Relaxed surfaces of MnO2 (I4/m)

Miller indices refer to the conventional cell with roughly a = 9.7 Å, c = 2.9 Å. A slab's termination, or an adsorbate's site, needn't be the most stable one. Unless it was free, the lattice is the bulk crystal's, which may come from another functional.

A (100) slab with Mn3 beyond the crystal's formula (24 Mn and 42 O atoms, net moment 4 μB), relaxed in r2SCAN:
66
Lattice="5.6919 0 0 0 9.6932 0 0 0 25.8902" pbc="T T F"
O 1.422 4.357 6.767
O 4.268 4.439 6.751
Mn 0.006 3.143 6.871
Mn 2.837 3.143 6.871
O 1.422 1.877 7.076
O 4.268 1.923 7.097
Mn 4.267 6.103 7.574
O 4.268 7.99 7.671
O 0.138 6.238 8.559
O 2.703 6.239 8.557
Mn 1.421 4.845 8.774
O 2.867 0.461 8.879
O 5.669 0.459 8.88
Mn 2.867 8.194 8.944
Mn 5.667 8.191 8.948
Mn 1.422 1.674 8.998
Mn 4.268 1.703 9.002
O 0.081 3.019 9.017
O 2.762 3.02 9.017
O 1.424 8.164 10.073
O 4.263 8.067 10.22
O 1.421 1.59 10.898
O 4.27 1.61 10.894
O 0.013 6.83 12.01
O 2.834 6.813 12.034
Mn 1.421 8.084 12.001
Mn 4.27 8.073 12.001
Mn 0.001 1.479 12.125
Mn 2.845 1.477 12.122
O 0.005 9.3 12.1
O 2.84 9.3 12.098
O 0.002 3.347 12.51
O 2.844 3.347 12.508
O 1.425 1.499 13.382
O 4.267 1.5 13.38
Mn 1.424 3.37 13.769
Mn 4.268 3.368 13.765
O 1.428 5.24 13.793
O 4.264 5.24 13.79
Mn 2.848 6.456 13.889
Mn 5.691 6.467 13.889
O 1.435 7.727 13.856
O 4.255 7.71 13.881
O 5.691 3.236 14.997
O 2.848 3.256 14.992
O 0.006 6.473 15.67
O 2.845 6.376 15.817
O 1.507 1.827 16.873
O 4.188 1.827 16.873
Mn 0.001 3.143 16.888
Mn 2.847 3.173 16.892
Mn 1.401 6.346 16.946
Mn 4.294 6.349 16.942
O 1.402 4.386 17.012
O 4.292 4.387 17.011
Mn 2.848 0.001 17.116
O 1.566 8.301 17.333
O 4.131 8.302 17.331
O 0.001 6.55 18.219
Mn 0.002 8.437 18.317
O 0.001 2.924 18.794
O 2.847 2.969 18.814
Mn 1.431 1.704 19.019
Mn 4.263 1.704 19.019
O 0.001 0.407 19.139
O 2.847 0.49 19.123

A (100) slab with Mn beyond the crystal's formula (24 Mn and 46 O atoms), relaxed in r2SCAN:
70
Lattice="5.6919 0 0 0 9.6932 0 0 0 28.0038" pbc="T T F"
O 5.642 6.529 7.148
O 1.506 4.517 7.959
O 4.232 4.537 8.058
Mn 0.018 3.343 8.161
Mn 1.406 6.398 8.24
O 1.455 2.082 8.259
O 4.259 2.087 8.258
Mn 2.859 3.32 8.362
Mn 4.405 6.389 8.399
O 1.402 8.273 8.696
O 4.285 8.25 8.691
O 2.844 6.409 9.464
O 5.609 6.392 9.711
Mn 2.835 8.267 9.918
O 0.005 0.46 9.997
O 2.851 0.463 9.996
Mn 5.69 8.271 9.969
Mn 1.405 1.67 10.145
Mn 4.3 1.671 10.149
O 2.853 2.97 10.13
O 0.008 2.888 10.224
O 1.424 8.141 11.167
O 4.253 8.172 11.173
O 1.433 1.554 12.004
O 4.262 1.553 12.004
Mn 1.421 8.064 13.045
Mn 4.268 8.067 13.04
O 2.847 6.819 13.081
O 5.69 6.821 13.079
Mn 2.846 1.45 13.226
Mn 0.001 1.462 13.219
O 0.001 9.286 13.164
O 2.842 9.281 13.179
O 2.849 3.336 13.538
O 5.688 3.341 13.537
O 1.42 1.51 14.466
O 4.273 1.506 14.466
Mn 1.423 3.397 14.778
Mn 4.268 3.384 14.785
O 1.426 5.258 14.825
O 4.268 5.254 14.84
O 1.422 7.72 14.923
O 4.271 7.718 14.924
Mn 0.001 6.473 14.963
Mn 2.848 6.476 14.959
O 0.007 3.294 16
O 2.836 3.293 16
O 0.016 6.368 16.831
O 2.844 6.398 16.837
O 4.261 1.958 17.78
O 1.416 1.877 17.874
Mn 2.864 3.177 17.858
Mn 5.661 3.176 17.855
O 1.418 4.384 18.008
O 4.264 4.386 18.007
Mn 4.271 6.269 18.034
Mn 1.434 6.273 18.086
O 4.352 8.148 18.293
O 1.425 8.131 18.54
O 2.867 6.267 19.308
O 5.676 6.289 19.313
Mn 1.41 1.526 19.642
Mn 5.556 8.151 19.604
O 0.01 2.76 19.746
O 2.814 2.764 19.745
Mn 4.251 1.503 19.843
Mn 2.863 8.142 19.763
O 0.037 0.31 19.946
O 2.763 0.33 20.045
O 4.319 8.011 20.856

A (100) slab with Mn4 beyond the crystal's formula (24 Mn and 40 O atoms, net moment 8 μB), relaxed in r2SCAN:
64
Lattice="5.6919 0 0 0 9.6932 0 0 0 25.8902" pbc="T T F"
O 4.321 4.391 6.532
Mn 5.68 3.087 6.84
O 1.335 4.438 6.822
Mn 2.858 3.209 6.864
Mn 5.453 5.952 7.005
O 1.462 1.91 7.051
O 4.231 1.922 7.073
O 4.353 7.375 7.874
O 1.275 6.711 8.291
O 2.877 0.456 8.832
O 5.672 0.457 8.818
Mn 1.433 1.615 8.967
Mn 4.268 1.657 8.989
O 0.078 3.007 9.005
O 2.793 3.018 9.022
Mn 1.499 4.603 8.981
Mn 2.847 7.897 8.978
Mn 0.007 8.025 9.051
O 4.234 8.15 10.219
O 1.456 8.258 10.19
O 1.424 1.564 10.892
O 4.272 1.58 10.891
O 0.007 6.848 11.995
O 2.838 6.838 12.004
Mn 1.426 8.117 12.032
Mn 4.264 8.097 12.03
Mn 0.001 1.48 12.123
Mn 2.846 1.48 12.122
O 2.85 9.311 12.187
O 5.688 9.309 12.153
O 0.002 3.341 12.501
O 2.843 3.344 12.5
O 1.426 1.503 13.39
O 4.267 1.506 13.389
O 1.419 5.229 13.703
O 4.273 5.231 13.737
Mn 1.423 3.367 13.768
Mn 4.268 3.366 13.767
Mn 0.005 6.443 13.861
Mn 2.843 6.423 13.858
O 1.431 7.702 13.886
O 4.262 7.692 13.896
O 2.845 3.282 14.998
O 5.689 3.267 14.999
O 2.813 6.282 15.7
O 0.035 6.389 15.671
Mn 4.262 6.515 16.839
Mn 2.77 0.244 16.909
O 1.476 1.829 16.868
O 4.191 1.84 16.885
Mn 0.001 3.19 16.902
Mn 2.836 3.232 16.923
Mn 1.422 6.642 16.913
O 1.392 4.39 17.058
O 4.289 4.389 17.072
O 2.994 7.829 17.599
O 5.608 7.164 18.016
O 0.038 2.925 18.817
O 2.807 2.936 18.839
Mn 4.508 8.588 18.885
Mn 1.411 1.638 19.027
O 2.934 0.409 19.068
Mn 4.281 1.759 19.05
O 5.64 0.456 19.358

A (100) slab with O4 beyond the crystal's formula (16 Mn and 36 O atoms, net moment 4 μB), relaxed in r2SCAN:
52
Lattice="2.846 0 0 0 19.3864 0 0 0 29.7261" pbc="T T F"
O 0 14.21 8.913
O 0 13.111 9.449
O 0 6.493 10.329
O 0 16.169 10.441
O 1.423 4.47 11.405
Mn 1.423 6.412 11.439
O 1.423 11.753 11.524
O 1.423 2.074 11.591
Mn 0 12.99 11.612
O 1.423 14.191 11.585
Mn 1.423 16.085 11.571
Mn 0 3.317 11.673
O 1.423 8.265 11.924
O 1.423 17.965 11.993
O 0 6.403 12.802
O 0 16.126 12.908
Mn 0 8.194 13.151
Mn 0 17.93 13.23
O 0 0.487 13.328
O 0 10.135 13.262
O 0 2.977 13.444
Mn 1.423 11.311 13.419
O 0 12.611 13.4
Mn 1.423 1.653 13.495
O 1.423 8.106 14.409
O 1.423 17.86 14.471
O 1.423 1.587 15.317
O 1.423 11.219 15.255
Mn 1.423 8.04 16.231
O 0 6.717 16.282
O 0 16.468 16.326
Mn 1.423 17.769 16.307
O 0 9.206 16.398
Mn 0 11.15 16.496
O 0 18.944 16.464
Mn 0 1.499 16.575
O 0 12.953 16.819
O 0 3.29 16.924
O 1.423 11.115 17.733
O 1.423 1.429 17.802
Mn 0 6.376 18.053
O 1.423 7.619 18.135
O 1.423 14.889 18.141
Mn 0 16.09 18.114
Mn 1.423 12.995 18.155
O 1.423 17.327 18.202
Mn 1.423 3.281 18.287
O 1.423 5.223 18.321
O 0 12.911 19.285
O 0 3.2 19.398
O 0 15.969 20.277
O 0 14.87 20.813

A (100) slab with O6 beyond the crystal's formula (16 Mn and 38 O atoms, net moment 4 μB), relaxed in r2SCAN:
54
Lattice="5.6919 0 0 0 9.6932 0 0 0 29.7261" pbc="T T F"
O 0 4.209 8.629
O 0 3.24 9.341
O 2.846 3.166 9.738
O 0 6.442 10.429
O 2.846 6.495 10.444
Mn 2.846 3.251 11.374
O 1.387 2.015 11.539
O 4.305 2.015 11.539
Mn 0 3.266 11.629
O 1.416 4.475 11.555
O 4.276 4.475 11.555
Mn 1.409 6.356 11.565
Mn 4.283 6.356 11.565
O 1.42 8.224 11.969
O 4.272 8.224 11.969
O 0 6.39 12.859
O 2.846 6.388 12.888
Mn 0 8.248 13.222
Mn 2.846 8.209 13.219
O 0 0.429 13.293
O 2.846 0.426 13.279
Mn 1.446 1.638 13.42
Mn 4.245 1.638 13.42
O 0 2.921 13.407
O 2.846 2.866 13.365
O 1.42 8.133 14.445
O 4.272 8.133 14.445
O 1.426 1.56 15.282
O 4.266 1.56 15.282
O 2.846 6.772 16.319
Mn 1.399 8.055 16.306
Mn 4.292 8.055 16.306
O 0 6.827 16.361
O 0 9.267 16.447
O 2.846 9.264 16.433
Mn 2.846 1.445 16.504
Mn 0 1.484 16.507
O 0 3.305 16.838
O 2.846 3.303 16.867
O 1.426 1.47 17.757
O 4.266 1.47 17.757
Mn 2.846 6.427 18.097
Mn 1.437 3.337 18.161
Mn 4.255 3.337 18.161
O 1.43 5.219 18.171
O 4.261 5.219 18.171
O 1.459 7.679 18.187
O 4.233 7.679 18.187
Mn 0 6.442 18.352
O 0 3.198 19.282
O 2.846 3.251 19.297
O 0 6.527 19.988
O 2.846 6.453 20.385
O 2.846 5.484 21.098

A (100) slab (12 Mn and 24 O atoms), relaxed in r2SCAN:
36
Lattice="2.846 0 0 0 9.6932 0 0 0 28.0038" pbc="T T F"
O 0 6.513 7.083
O 1.423 4.468 8.115
Mn 1.423 6.423 8.191
O 1.423 2.06 8.264
Mn 0 3.313 8.355
O 1.423 8.262 8.694
O 0 6.394 9.557
Mn 0 8.177 9.93
O 0 0.463 10.015
Mn 1.423 1.623 10.147
O 0 2.951 10.119
O 1.423 8.121 11.173
O 1.423 1.577 11.993
Mn 1.423 8.054 13.027
O 0 6.817 13.084
Mn 0 1.448 13.223
O 0 9.289 13.153
O 0 3.342 13.544
O 1.423 1.505 14.46
Mn 1.423 3.399 14.781
O 1.423 5.251 14.851
O 1.423 7.723 14.92
Mn 0 6.486 14.977
O 0 3.27 16.011
O 0 6.418 16.831
O 1.423 1.896 17.885
Mn 0 3.224 17.857
O 1.423 4.384 17.989
Mn 1.423 6.362 18.074
O 1.423 8.146 18.447
O 0 6.278 19.31
Mn 1.423 1.534 19.649
O 0 2.787 19.74
Mn 0 8.117 19.813
O 0 0.379 19.889
O 1.423 8.027 20.921
